Relaxed structures: amorphous Zn46Ge24In17Sn13 oxide

A learned potential made each cell by melting and quenching, and DFT then relaxed it at 0 K.

A cell of the glass, with its volume free (Ge10In6O57Sn5Zn18), relaxed in r2SCAN+rVV10:
96
Lattice="10.7193 0 0 0 10.7193 0 0 0 10.7193" pbc="T T T"
Zn 8.475 3.881 0.184
O 4.265 9.866 0.287
O 8.367 5.824 0.448
O 6.455 3.635 0.636
O 9.389 2.267 0.773
Sn 10.135 6.785 0.813
O 0.96 0.324 1.147
O 0.829 8.131 1.282
O 8.42 9.518 1.312
O 0.247 5.093 1.378
Zn 2.516 7.266 1.669
In 8.332 0.766 1.831
In 7.16 7.506 1.774
Zn 0.254 1.924 1.941
Ge 4.278 9.851 2.093
O 1.689 3.086 2.445
Ge 6.259 3.281 2.403
O 9.12 7.196 2.584
O 5.715 8.986 2.577
Ge 1.239 4.742 2.747
Zn 1.211 9.934 2.717
O 4.279 0.7 2.791
O 6.703 1.582 2.784
O 2.709 5.689 2.77
O 2.954 8.878 2.75
O 4.672 3.595 3.111
O 7.558 4.15 3.191
O 6.151 6.498 3.326
O 9.575 1.628 3.408
In 3.064 2.14 3.699
Zn 4.346 5.508 3.844
O 10.449 9.553 3.948
O 1.68 0.67 4.023
Ge 9.323 8.251 3.997
O 0.075 4.631 4.144
Zn 5.764 0.697 4.251
Zn 9.079 3.333 4.26
O 7.78 8.989 4.313
O 1.076 7.099 4.387
Sn 5.923 8.181 4.578
Zn 2.564 8.203 4.743
Zn 6.962 5.284 4.818
In 10.623 0.758 5.028
O 4.164 7.204 5.018
Ge 0.104 6.017 5.291
O 9.308 6.984 5.307
O 5.365 9.915 5.363
O 2.572 3.216 5.551
O 5.025 1.875 5.666
O 5 4.739 5.729
O 8.216 4.246 5.787
O 6.63 6.911 6.029
O 10.194 2.5 6.159
O 2.523 9.394 6.244
Ge 4.183 3.282 6.292
O 7.919 1.201 6.684
O 10.708 10.401 6.8
O 0.332 5.188 6.855
Zn 1.097 3.17 6.956
Zn 8.134 7.606 6.965
Zn 4.301 9.652 7.007
In 4.791 6.39 7.107
Zn 6.097 1.226 7.262
Sn 8.457 3.063 7.316
O 0.31 7.771 7.298
Ge 1.22 9.296 7.39
Zn 8.986 10.618 7.574
O 2.873 5.982 7.874
O 3.96 3.217 8.012
O 4.893 8.195 8.042
O 7.83 9.154 8.044
O 8.852 6.223 8.178
Ge 10.595 6.331 8.202
O 4.827 0.271 8.335
O 6.622 2.865 8.324
O 1.117 2.309 8.693
O 5.732 5.561 8.975
O 1.853 9.562 8.97
O 9.253 3.54 9.054
O 9.569 0.073 9.535
Zn 7.422 6.271 9.51
Zn 2.693 2.513 9.564
Sn 5.285 3.714 9.588
Ge 2.659 5.806 9.569
Zn 10.238 1.943 9.683
O 0.8 5.992 9.674
Zn 4.739 8.089 9.883
Ge 5.11 0.439 10.043
O 9.697 8.095 10.044
Sn 8.041 9.427 10.023
O 3.307 4.325 10.285
O 6.804 0.331 10.444
O 4.378 1.984 10.444
O 6.657 7.923 10.497
In 0.476 9.645 10.465
O 3.312 7.051 10.645

A cell of the glass, with its volume free (Ge9In8O59Sn5Zn19), relaxed in r2SCAN+rVV10:
100
Lattice="10.852 0 0 0 10.852 0 0 0 10.852" pbc="T T T"
O 3.134 6.503 0.292
O 9.476 0.263 0.476
O 5.839 5.744 0.464
O 7.235 8.549 0.507
O 2.369 9.499 0.527
Ge 8.823 9.466 0.511
O 9.543 3.143 0.629
Zn 1.417 7.685 0.876
O 10.286 8.551 1.017
Ge 4.289 2.037 1.118
Zn 7.582 6.208 1.144
O 3.251 3.489 1.326
O 1.017 1.557 1.403
O 5.958 2.391 1.411
O 4.87 8.453 1.361
Zn 4.178 5.542 1.701
O 0.777 4.341 1.988
Sn 3.69 9.952 1.959
Ge 6.534 8.906 2.146
Zn 10.36 0.463 2.24
Ge 1.77 2.933 2.215
O 7.855 4.344 2.339
O 9.019 6.643 2.33
O 3.56 1.092 2.419
Zn 9.7 3.629 2.482
O 8.372 9.433 2.472
O 5.701 10.46 2.51
Ge 6.424 3.453 2.757
O 0.815 7.456 2.838
Ge 9.922 8.151 2.822
O 5.159 4.561 3.094
O 3.564 6.603 3.223
Zn 0.796 5.581 3.432
O 9.803 1.864 3.506
O 6.468 7.824 3.549
O 10.632 9.845 3.585
O 2.783 9.799 3.687
Zn 8.543 5.674 3.944
O 1.845 2.673 3.973
Zn 5.805 0.544 4.168
O 6.63 2.449 4.218
O 10.158 4.497 4.312
Zn 2.612 0.822 4.44
In 2.468 7.875 4.367
In 5.208 6.26 4.472
O 9.426 7.724 4.609
Zn 8.301 1.382 4.677
Zn 7.69 8.648 4.856
Sn 0.013 2.694 5.125
O 7.095 5.518 5.139
O 7.367 10.602 5.098
O 1.457 6.129 5.202
Ge 0.114 10.019 5.32
O 4.309 0.754 5.35
O 0.878 0.744 5.484
O 4.14 7.645 5.841
Zn 6.174 3.791 5.918
O 4.518 4.745 5.869
Zn 10.684 6.996 5.896
O 1.166 8.691 5.885
O 9.134 2.381 6.137
In 2.629 4.851 6.369
O 1.036 3.533 6.634
O 9.714 9.884 6.561
O 7.091 8.128 6.729
Zn 7.777 6.246 6.879
Ge 4.787 0.864 7.028
Zn 7.593 10.245 7.036
O 5.986 2.137 7.125
Sn 5.134 8.305 7.418
O 9.747 6.291 7.454
O 7.128 4.564 7.6
O 5.659 10.267 7.56
Zn 10.732 4.595 7.729
Zn 1.914 7.918 7.667
In 7.956 2.518 7.906
O 3.308 1.032 7.95
O 1.8 5.958 7.993
O 8.463 0.538 8.378
O 3.427 8.847 8.421
Sn 10.119 10.264 8.535
O 0.569 8.73 8.784
O 9.71 3.429 8.904
O 5.501 7.003 8.851
O 0.754 0.595 9.141
Zn 3.223 2.56 9.1
O 3.933 4.345 9.111
In 5.922 4.94 9.303
In 10.003 7.163 9.441
In 2.604 10.426 9.5
O 8.923 8.977 9.559
O 1.554 3.404 9.727
O 7.161 3.257 9.881
Sn 2.227 5.275 9.879
O 8.515 5.775 10.234
Ge 8.684 4.03 10.271
In 0.085 2.071 10.408
O 3.89 1.198 10.498
O 0.6 6.26 10.54
Zn 4.893 7.425 10.617

A cell of the glass, with its volume free (Ge10In6O60Sn6Zn19), relaxed in r2SCAN+rVV10:
101
Lattice="10.7936 0 0 0 10.7936 0 0 0 10.7936" pbc="T T T"
O 6.829 0.396 0.115
O 7.166 8.375 0.248
Sn 2.962 0.099 0.334
O 9.503 10.403 0.409
In 4.763 3.142 0.634
In 5.2 8.555 0.755
In 1.086 3.529 0.868
O 4.931 6.506 0.958
Ge 3.301 5.738 1.063
Ge 1.583 7.992 1.142
O 10.69 7.562 1.152
O 1.49 9.743 1.152
Ge 8.382 4.155 1.435
O 2.194 1.789 1.533
O 8.319 2.385 1.541
Ge 7.031 1.153 1.672
O 1.679 5.231 1.719
O 4.262 10.123 1.704
Zn 10.157 9.678 2.043
O 10.062 4.194 2.068
O 5.537 1.96 2.19
O 4.102 4.45 2.187
Zn 10.717 6.039 2.379
O 2.625 7.49 2.536
O 7.322 4.939 2.564
Zn 5.859 6.25 2.734
O 10.739 0.668 2.817
O 5.977 8.223 2.842
O 7.544 0.208 3.044
Ge 1.579 1.191 3.129
Zn 7.608 8.977 3.231
Zn 9.827 2.343 3.351
O 9.381 8.723 3.483
Zn 4.584 9.439 3.565
O 2.96 0.435 3.888
Zn 4.558 1.589 4.081
O 1.058 2.638 4.054
Zn 3.726 4.47 4.058
O 0.444 6.589 4.1
Ge 2.107 7.366 4.291
Zn 7.211 4.423 4.539
O 5.429 5.551 4.536
O 8.557 2.864 4.601
Zn 7.239 1.287 4.665
O 5.878 2.781 4.947
O 3.799 8.177 4.855
O 1.41 8.88 4.875
O 5.477 10.651 4.975
O 2.761 5.886 5.104
Zn 10.299 8.624 5.144
O 3.466 3.031 5.375
O 8.291 5.651 5.549
Zn 10.219 5.685 5.492
Zn 2.686 10.104 5.622
Sn 4.487 6.586 6.009
Sn 1.525 2.726 6.052
O 10.407 10.351 6.161
O 0.515 4.446 6.447
O 7.883 9.237 6.396
O 7.75 1.076 6.536
Zn 8.676 2.895 6.557
Ge 5.111 3.182 6.558
O 2.16 0.891 6.654
O 10.059 7.324 6.683
O 5.919 7.753 6.722
Sn 5.886 9.798 6.742
Ge 8.887 10.619 6.917
In 7.926 7.059 7.032
O 4.449 4.803 7.144
O 10.594 2.081 7.202
O 6.757 3.597 7.231
O 3.881 9.726 7.248
O 4.813 1.763 7.574
Zn 0.744 0.048 7.733
O 3.397 7.065 7.865
O 2.124 3.268 8.107
O 8.919 4.01 8.229
Zn 3.059 1.553 8.437
Sn 0.075 3.731 8.407
O 1.394 8.934 8.415
Ge 3.141 8.702 8.488
In 2.903 5.164 8.588
In 0.026 7.39 8.594
O 6.51 10.249 8.594
O 9.344 10.777 8.638
O 6.939 5.992 8.679
Ge 7.256 4.267 8.848
O 0.799 5.525 9.1
O 8.885 7.977 9.102
Zn 5.889 1.263 9.221
O 1.664 0.576 9.584
O 6.324 3.18 9.929
Sn 8.084 9.776 9.933
O 3.861 9.321 9.973
Zn 10.596 0.817 10.244
O 10.728 2.774 10.203
O 4.13 1.493 10.262
Zn 7.813 6.749 10.3
O 3.316 4.457 10.514
O 8.282 4.928 10.671
O 2.541 7.094 10.756

A cell of the glass, with its volume free (Ge10In8O61Sn5Zn19), relaxed in r2SCAN+rVV10:
103
Lattice="10.7897 0 0 0 10.7897 0 0 0 10.7897" pbc="T T T"
O 10.206 0.335 0.137
O 7.704 7.215 0.212
Sn 3.237 8.034 0.292
O 7.343 9.891 0.4
O 4.548 9.46 0.466
O 1.908 9.853 0.532
O 8.798 4.306 0.558
O 10.174 8.285 0.612
O 0.073 2.853 0.705
O 0.752 5.378 0.842
Zn 6.136 8.294 0.765
O 5.905 4.48 1.021
In 3.605 0.397 1.196
O 7.673 1.511 1.151
O 3.421 5.263 1.666
Ge 10.232 4.198 1.762
Zn 8.936 7.258 1.76
O 2.064 7.555 1.818
In 7.401 3.389 1.924
Zn 0.635 9.013 1.861
Zn 10.13 1.249 2.012
Ge 7.517 10.757 1.984
Ge 1.871 5.781 2.251
O 3.744 2.218 2.366
Sn 5.224 5.787 2.352
O 5.432 7.763 2.591
O 1.169 1.135 2.733
O 9.797 5.665 2.722
O 5.974 10.6 2.833
O 9.4 2.939 2.93
O 1.227 3.988 2.885
O 8.981 10.621 2.91
Ge 2.201 2.558 3.091
O 7.086 5.208 3.222
O 3.312 10.247 3.273
O 8.472 7.832 3.532
O 6.404 2.571 3.673
Zn 4.919 1.376 3.794
O 0.567 9.224 3.76
O 1.749 6.123 3.968
O 4.794 4.913 4.137
Sn 4.973 9.225 4.092
Sn 8.604 6.041 4.441
Zn 9.4 9.374 4.415
Sn 1.579 0.141 4.505
Ge 6.378 4.028 4.643
O 2.499 2.083 4.79
In 1.759 7.895 4.95
Zn 9.429 2.434 5.021
O 3.887 7.796 4.964
O 8.064 4.209 5.287
Zn 1.001 4.896 5.273
O 4.655 0.234 5.36
O 10.554 0.625 5.367
O 6.467 9.296 5.473
O 10.229 6.116 5.556
In 4.613 6.054 5.905
O 6.916 6.581 5.853
O 2.016 9.749 6.011
O 0.071 3.41 6.074
Zn 3.58 3.039 6.218
O 9.067 8.556 6.207
O 5.564 3.823 6.26
O 2.792 4.774 6.281
O 8.129 1.954 6.475
Ge 7.353 8.206 6.491
O 1.385 7.219 6.964
Ge 4.731 0.195 7.121
Zn 10.185 7.159 7.157
Zn 10.662 0.321 7.281
Zn 7.22 3.889 7.352
O 3.792 1.659 7.51
O 4.11 6.836 7.744
Ge 10.449 3.6 7.763
Ge 7.905 0.955 7.851
In 2.409 8.785 7.871
O 6.259 0.349 8.001
O 8.92 4.388 8.12
O 4.178 9.676 8.112
In 2.463 5.614 8.2
O 7.124 8.174 8.257
O 8.985 10.416 8.272
O 10.553 1.999 8.487
O 0.974 10.166 8.644
O 0.726 4.597 8.786
Zn 5.667 7.055 8.827
O 6.385 5.119 8.87
O 9.683 7.067 9.011
O 7.77 2.003 9.287
Zn 3.749 2.144 9.342
O 3.27 4.094 9.536
O 2.063 7.384 9.601
In 8.221 5.566 9.759
In 8.733 8.876 9.789
Ge 1.009 0.174 10.208
Zn 9.45 2.13 10.236
Zn 4.945 4.727 10.204
Zn 6.507 0.852 10.268
O 2.133 1.523 10.388
Zn 1.516 3.553 10.369
Zn 0.303 6.867 10.36
O 4.848 1.496 10.721
O 4.827 6.847 10.665

A cell of the glass, with its volume free (Ge10In6O60Sn6Zn19), relaxed in r2SCAN+rVV10:
101
Lattice="10.8719 0 0 0 10.8719 0 0 0 10.8719" pbc="T T T"
O 3.685 1.311 0.058
O 2.75 3.744 0.058
O 5.286 4.715 0.203
O 6.07 10.038 0.225
Zn 4.211 10.292 0.251
O 0.493 10.28 0.377
O 6.956 1.913 0.613
O 10.15 2.495 0.55
O 7.451 6.468 0.728
Zn 9.65 9.029 0.784
Zn 0.679 6.644 0.924
Zn 0.825 3.596 0.96
Zn 8.395 3.083 1.195
O 4.29 6.959 1.614
O 8.81 10.562 1.601
Zn 1.62 0.148 1.732
Sn 6.78 0.3 1.713
In 3.865 2.642 1.701
Zn 9.054 5.97 1.786
O 0.03 5.112 1.918
O 3.273 9.886 1.932
In 6.04 5.564 2.03
O 1.847 2.091 2.12
O 9.759 7.705 2.286
O 5.053 1.163 2.523
Ge 3.37 8.174 2.545
O 7.955 4.428 2.59
O 1.707 7.629 2.57
O 4.667 4.127 2.788
Ge 9.438 0.242 3.165
O 6.497 10.072 3.345
O 0.303 0.42 3.357
O 8.256 1.502 3.365
Zn 0.569 4.937 3.754
In 0.125 8.198 3.83
Sn 4.637 10.607 3.888
O 2.24 3.955 4.008
O 5.779 5.873 4.095
O 4.016 8.685 4.118
Sn 1.354 2.102 4.152
O 10.535 3.211 4.316
In 8.482 3.373 4.322
O 9.388 9.686 4.261
O 2.998 0.862 4.478
Sn 4.015 4.708 4.57
O 0.359 6.418 4.914
O 7.045 8.126 4.89
Ge 6.868 6.45 5.301
O 8.31 5.327 5.455
O 1.187 8.955 5.486
Ge 8.28 9.159 5.527
O 5.399 0.623 5.738
O 4.624 3.41 5.923
O 3.429 6.051 5.856
Zn 1.857 7.121 6.148
O 7.623 2.685 6.151
O 1.642 2.35 6.253
Zn 9.906 6.153 6.277
In 3.615 1.6 6.403
O 8.018 10.664 6.397
O 9.245 8.096 6.518
Ge 6.846 1.147 6.61
O 10.8 0.531 6.676
O 6.158 6.088 6.816
Ge 1.029 10.004 6.852
Zn 7.487 4.482 7.214
O 2.696 10.644 7.2
Zn 4.576 6.942 7.404
Ge 0.42 2.122 7.578
O 2.966 7.952 7.6
O 0.059 3.905 7.657
Zn 4.428 4.213 7.687
O 0.406 6.54 7.688
O 5.353 9.418 7.923
Zn 9.265 10.836 8.104
Ge 3.657 9.439 8.178
O 0.331 9.374 8.324
O 6.787 1.061 8.357
O 3.987 2.358 8.363
O 8.355 6.014 8.482
O 6.161 4.069 8.551
O 2.845 5.041 8.6
Ge 1.062 5.161 8.575
O 9.807 1.759 8.661
In 9.55 7.775 8.668
O 1.383 1.806 9.139
O 8.5 9.515 9.235
Zn 6.636 9.987 9.249
O 5.155 6.697 9.337
Zn 9.742 3.611 9.625
Zn 6.7 2.504 9.666
Ge 2.952 2.358 9.75
Sn 6.868 5.594 9.844
O 3.04 9.666 9.78
Zn 1.294 8.819 10.047
O 0.319 4.838 10.111
O 8.028 3.971 10.307
Zn 10.681 0.966 10.425
Sn 3.729 5.888 10.535
O 10.472 7.74 10.511
O 2.134 6.977 10.557

A cell of the glass, with its volume free (Ge10In8O61Sn5Zn19), relaxed in r2SCAN+rVV10:
103
Lattice="10.8307 0 0 0 10.8307 0 0 0 10.8307" pbc="T T T"
Ge 7.448 6.186 0.265
Sn 7.34 9.436 0.427
O 2.635 8.452 0.542
O 6.976 3.44 0.707
O 2.951 5.584 0.719
O 10.617 7.286 0.657
O 7.473 0.568 0.794
In 3.482 3.513 0.799
O 10.731 4.222 0.787
O 5.417 9.014 0.756
O 5.821 5.914 0.925
Sn 4.189 7.21 0.942
O 10.715 0.473 0.971
O 4.802 1.735 1.086
Ge 0.205 2.34 1.098
Zn 1.102 5.787 1.077
Zn 1.155 9.661 1.192
In 4.076 10.575 1.293
Ge 6.524 1.884 1.4
O 1.877 2.474 1.72
O 8.398 5.992 1.751
O 8.276 9.029 2.22
O 9.875 2.424 2.48
Zn 9.755 4.433 2.492
Sn 9.705 7.512 2.513
O 2.418 10.467 2.522
Zn 9.665 10.785 2.5
In 6.535 4.554 2.631
O 4.408 4.255 2.705
O 0.09 9.088 2.841
O 0.233 5.987 2.914
O 3.983 7.605 2.915
O 6.726 2.263 3.134
O 5.328 10.348 3.097
Zn 2.178 1.39 3.335
O 8.458 4.341 3.947
Ge 4.482 8.972 3.896
O 6.535 5.985 4.05
O 8.885 0.294 4.223
O 3.821 2.044 4.221
Zn 8.563 2.292 4.155
Zn 1.508 9.546 4.183
Zn 5.464 1.147 4.295
Ge 3.756 3.788 4.286
O 2.019 4.048 4.495
O 9.104 7.171 4.464
In 7.466 9.603 4.536
Zn 1.009 5.653 4.59
O 5.819 8.408 4.92
O 1.329 0.967 5.01
Ge 8.058 5.792 5.047
O 3.278 9.474 5.04
Zn 5.377 6.402 5.542
O 6.112 0.086 5.738
O 10.078 2.449 5.748
O 4.603 4.474 5.662
Zn 1.31 2.756 5.891
O 0.554 9.385 5.871
In 10.3 0.303 6.03
O 7.472 2.658 6.062
Zn 10.208 7.907 6.07
O 0.782 6.464 6.241
O 8.584 9.174 6.24
O 9.174 5.052 6.449
Zn 2.39 0.079 6.532
O 7.158 6.455 6.468
Ge 8.955 3.333 6.778
Zn 5.137 9.269 6.813
O 4.503 7.372 6.957
O 3.157 1.945 7.148
In 6.92 1.067 7.355
O 0.933 3.911 7.454
In 4.292 3.575 7.649
O 8.914 0.337 7.768
O 0.792 0.774 7.814
Ge 1.265 5.672 7.761
O 3.6 10.029 7.819
Zn 8.174 6.088 8.013
Ge 8.302 9.41 8.028
O 3.013 5.331 8.053
O 9.31 7.828 8.147
O 6.583 9.761 8.227
Ge 4.424 6.389 8.369
O 8.718 3.094 8.506
O 5.75 2.165 8.64
Zn 1.616 2.446 8.632
O 5.556 5.046 8.589
O 1.634 7.509 8.565
Zn 3.995 1.114 8.952
O 10.817 5.722 9.057
Sn 2.769 9.052 9.379
In 10.375 0.409 9.496
Zn 6.886 3.585 9.476
O 3.26 2.97 9.643
Sn 10.709 7.726 9.579
O 4.306 7.529 9.675
Zn 9.964 4.092 9.752
O 8.095 5.21 9.777
O 0.75 9.524 9.901
O 8.846 9.76 9.861
O 0.129 2.324 10.081
O 7.533 7.701 10.307
O 3.218 10.826 10.273
